Relaxed crystal structures

KAlTe2 (I4/mcm), relaxed in r2SCAN:
{"group": "I4/mcm", "cell": {"a": 8.671, "c": 6.968}, "sites": [["K", "4a", 0, 0, 0.25], ["Al", "4b", 0, 0.5, 0.25], ["Te", "8h", 0.163, 0.663, 0]]}

In7GaAl8As16 (P-4), relaxed in r2SCAN:
{"group": "P-4", "cell": {"a": 8.285, "c": 11.689}, "sites": [["Ga", "1a", 0, 0, 0], ["In", "1c", 0.5, 0.5, 0], ["In", "2g", 0, 0.5, 0.5001], ["In", "4h", 0.2484, 0.2476, 0.248], ["Al", "1b", 0, 0, 0.5], ["Al", "1d", 0.5, 0.5, 0.5], ["Al", "2g", 0, 0.5, 0.0007], ["Al", "4h", 0.248, 0.248, 0.7521], ["As", "4h", 0.2519, 0.9869, 0.1179], ["As", "4h", 0.7631, 0.4871, 0.1252], ["As", "4h", 0.7633, 0.9868, 0.625], ["As", "4h", 0.262, 0.4867, 0.627]]}

In3GaAl4As8 (P-4), relaxed in r2SCAN:
{"group": "P-4", "cell": {"a": 5.83, "c": 11.648}, "sites": [["Ga", "1a", 0, 0, 0], ["In", "1d", 0.5, 0.5, 0.5], ["In", "2g", 0, 0.5, 0.246], ["Al", "1b", 0, 0, 0.5], ["Al", "1c", 0.5, 0.5, 0], ["Al", "2g", 0, 0.5, 0.7543], ["As", "4h", 0.2644, 0.2389, 0.1179], ["As", "4h", 0.7755, 0.7487, 0.627]]}

In7GaAl8As16 (P-4), relaxed in r2SCAN:
{"group": "P-4", "cell": {"a": 5.86, "c": 23.374}, "sites": [["Ga", "1a", 0, 0, 0], ["In", "1b", 0, 0, 0.5], ["In", "2g", 0, 0.5, 0.122], ["In", "2f", 0.5, 0.5, 0.2488], ["In", "2g", 0, 0.5, 0.626], ["Al", "1c", 0.5, 0.5, 0], ["Al", "1d", 0.5, 0.5, 0.5], ["Al", "2g", 0, 0.5, 0.8781], ["Al", "2e", 0, 0, 0.2472], ["Al", "2g", 0, 0.5, 0.374], ["As", "4h", 0.2644, 0.2387, 0.0585], ["As", "4h", 0.7776, 0.7511, 0.311], ["As", "4h", 0.2767, 0.2501, 0.563], ["As", "4h", 0.7742, 0.7477, 0.815]]}

InAlAs2 (Pca21), relaxed in r2SCAN:
{"group": "Pca2_1", "cell": {"a": 7.186, "b": 8.32, "c": 13.621}, "sites": [["Al", "4a", 0.9123, 0.8752, 0], ["In", "4a", 0.9161, 0.3753, -0.0002], ["Al", "4a", 0.2495, 0.3752, 0.2498], ["In", "4a", 0.249, 0.8738, 0.2503], ["As", "4a", 0.9053, 0.8623, 0.1812], ["As", "4a", 0.9254, 0.3886, 0.1938], ["As", "4a", 0.2421, 0.3621, 0.4299], ["As", "4a", 0.262, 0.8873, 0.4441]]}
